Relaxed structures: ScTi2PtN

Films of ScTi2PtN with (100) faces were cut to different thicknesses. Each has the bulk's composition, and bare surfaces. Indices refer to the conventional cell of the ordered crystal (I4/mcm). The in-plane lattice was held at the bulk's, and all atoms relaxed.

ScTi2PtN (I4/mcm), relaxed in PBEsol:
{"group": "I4/mcm", "cell": {"a": 5.68, "c": 8.764}, "sites": [["N", "4c", 0, 0, 0], ["Pt", "4b", 0, 0.5, 0.25], ["Sc", "4a", 0, 0, 0.25], ["Ti", "8h", 0.1886, 0.3114, 0.5]]}

The (100) surface of ScTi2PtN (I4/mcm), 5.7 Å film, relaxed in r2SCAN:
20
Lattice="8.8006 0 0 0 5.7282 0 0 0 17.9818" pbc="T T F"
Ti 4.4 0.873 6.731
Ti 0 4.855 6.731
Sc 2.2 2.864 7.51
Sc 6.6 2.864 7.51
N 4.4 2.639 7.569
N 0 3.089 7.569
Pt 2.2 0 7.678
Pt 6.6 0 7.678
Ti 0 1.255 8.572
Ti 4.4 4.473 8.572
Ti 4.4 1.609 9.41
Ti 0 4.12 9.41
Pt 2.2 2.864 10.304
Pt 6.6 2.864 10.304
N 0 0.225 10.412
N 4.4 5.503 10.412
Sc 2.2 0 10.472
Sc 6.6 0 10.472
Ti 0 1.991 11.251
Ti 4.4 3.737 11.251

The (100) surface of ScTi2PtN (I4/mcm), 5.7 Å film, relaxed in PBEsol:
20
Lattice="8.7639 0 0 0 5.6798 0 0 0 17.9818" pbc="T T F"
Ti 4.382 0.872 6.742
Ti 0 4.808 6.742
Sc 2.191 2.84 7.514
Sc 6.573 2.84 7.514
N 4.382 2.621 7.571
N 0 3.058 7.571
Pt 2.191 0 7.714
Pt 6.573 0 7.714
Ti 0 1.258 8.575
Ti 4.382 4.422 8.575
Ti 4.382 1.582 9.407
Ti 0 4.098 9.407
Pt 2.191 2.84 10.268
Pt 6.573 2.84 10.268
N 0 0.218 10.411
N 4.382 5.461 10.411
Sc 2.191 0 10.468
Sc 6.573 0 10.468
Ti 0 1.968 11.24
Ti 4.382 3.711 11.24

The (100) surface of ScTi2PtN (I4/mcm), 8.5 Å film, relaxed in r2SCAN:
30
Lattice="8.8006 0 0 0 5.7282 0 0 0 20.8218" pbc="T T F"
Ti 4.4 0.945 6.687
Ti 0 4.783 6.687
Sc 2.2 2.864 7.546
Sc 6.6 2.864 7.546
Pt 2.2 0 7.561
Pt 6.6 0 7.561
N 4.4 2.708 7.557
N 0 3.02 7.557
Ti 0 1.136 8.576
Ti 4.4 4.592 8.576
Ti 4.4 1.753 9.384
Ti 0 3.975 9.384
N 0 0 10.411
Sc 2.2 0 10.411
N 4.4 0 10.411
Sc 6.6 0 10.411
Pt 2.2 2.864 10.411
Pt 6.6 2.864 10.411
Ti 0 1.753 11.438
Ti 4.4 3.975 11.438
Ti 4.4 1.136 12.246
Ti 0 4.592 12.246
Pt 2.2 0 13.261
Pt 6.6 0 13.261
N 0 2.708 13.265
Sc 2.2 2.864 13.276
Sc 6.6 2.864 13.276
N 4.4 3.02 13.265
Ti 0 0.945 14.135
Ti 4.4 4.783 14.135

The (100) surface of ScTi2PtN (I4/mcm), 8.5 Å film, relaxed in PBEsol:
30
Lattice="8.7639 0 0 0 5.6798 0 0 0 20.8218" pbc="T T F"
Ti 4.382 0.956 6.712
Ti 0 4.724 6.712
Pt 2.191 0 7.603
Pt 6.573 0 7.603
N 4.382 2.701 7.566
Sc 2.191 2.84 7.582
Sc 6.573 2.84 7.582
N 0 2.979 7.566
Ti 0 1.136 8.6
Ti 4.382 4.544 8.6
Ti 4.382 1.736 9.392
Ti 0 3.944 9.392
N 0 0 10.411
Sc 2.191 0 10.411
N 4.382 0 10.411
Sc 6.573 0 10.411
Pt 2.191 2.84 10.411
Pt 6.573 2.84 10.411
Ti 0 1.736 11.43
Ti 4.382 3.944 11.43
Ti 4.382 1.136 12.222
Ti 0 4.544 12.222
Pt 2.191 0 13.219
Pt 6.573 0 13.219
Sc 2.191 2.84 13.24
Sc 6.573 2.84 13.24
N 0 2.701 13.256
N 4.382 2.979 13.256
Ti 0 0.956 14.11
Ti 4.382 4.724 14.11

The (100) surface of ScTi2PtN (I4/mcm), 11.4 Å film, relaxed in r2SCAN:
40
Lattice="8.8006 0 0 0 5.7282 0 0 0 23.6617" pbc="T T F"
Ti 4.4 0.929 6.68
Ti 0 4.799 6.68
N 4.4 2.692 7.54
Sc 2.2 2.864 7.528
Sc 6.6 2.864 7.528
N 0 3.036 7.54
Pt 2.2 0 7.569
Pt 6.6 0 7.569
Ti 0 1.162 8.581
Ti 4.4 4.567 8.581
Ti 4.4 1.724 9.366
Ti 0 4.004 9.366
Sc 2.2 0 10.407
Sc 6.6 0 10.407
N 0 0.05 10.4
Pt 2.2 2.864 10.359
Pt 6.6 2.864 10.359
N 4.4 5.678 10.4
Ti 0 1.824 11.45
Ti 4.4 3.904 11.45
Ti 4.4 1.04 12.212
Ti 0 4.688 12.212
Pt 2.2 0 13.303
Pt 6.6 0 13.303
N 4.4 2.814 13.262
N 0 2.914 13.262
Sc 2.2 2.864 13.255
Sc 6.6 2.864 13.255
Ti 0 1.14 14.295
Ti 4.4 4.588 14.295
Ti 4.4 1.703 15.081
Ti 0 4.026 15.081
Sc 2.2 0 16.134
Sc 6.6 0 16.134
N 0 0.172 16.121
Pt 2.2 2.864 16.093
Pt 6.6 2.864 16.093
N 4.4 5.556 16.121
Ti 0 1.935 16.981
Ti 4.4 3.794 16.981

The (100) surface of ScTi2PtN (I4/mcm), 11.4 Å film, relaxed in PBEsol:
40
Lattice="8.7639 0 0 0 5.6798 0 0 0 23.6617" pbc="T T F"
Ti 4.382 0.938 6.72
Ti 0 4.742 6.72
Pt 2.191 0 7.623
Pt 6.573 0 7.623
N 4.382 2.685 7.563
Sc 2.191 2.84 7.573
Sc 6.573 2.84 7.573
N 0 2.995 7.563
Ti 0 1.163 8.616
Ti 4.382 4.517 8.616
Ti 4.382 1.702 9.386
Ti 0 3.978 9.386
Sc 2.191 0 10.43
Sc 6.573 0 10.43
N 0 0.054 10.409
Pt 2.191 2.84 10.368
Pt 6.573 2.84 10.368
N 4.382 5.625 10.409
Ti 0 1.806 11.46
Ti 4.382 3.874 11.46
Ti 4.382 1.034 12.202
Ti 0 4.646 12.202
Sc 2.191 2.84 13.231
Sc 6.573 2.84 13.231
Pt 2.191 0 13.294
Pt 6.573 0 13.294
N 4.382 2.786 13.252
N 0 2.894 13.252
Ti 0 1.138 14.276
Ti 4.382 4.542 14.276
Ti 4.382 1.677 15.045
Ti 0 4.003 15.045
Pt 2.191 2.84 16.039
Pt 6.573 2.84 16.039
Sc 2.191 0 16.089
Sc 6.573 0 16.089
N 0 0.155 16.099
N 4.382 5.525 16.099
Ti 0 1.902 16.942
Ti 4.382 3.778 16.942
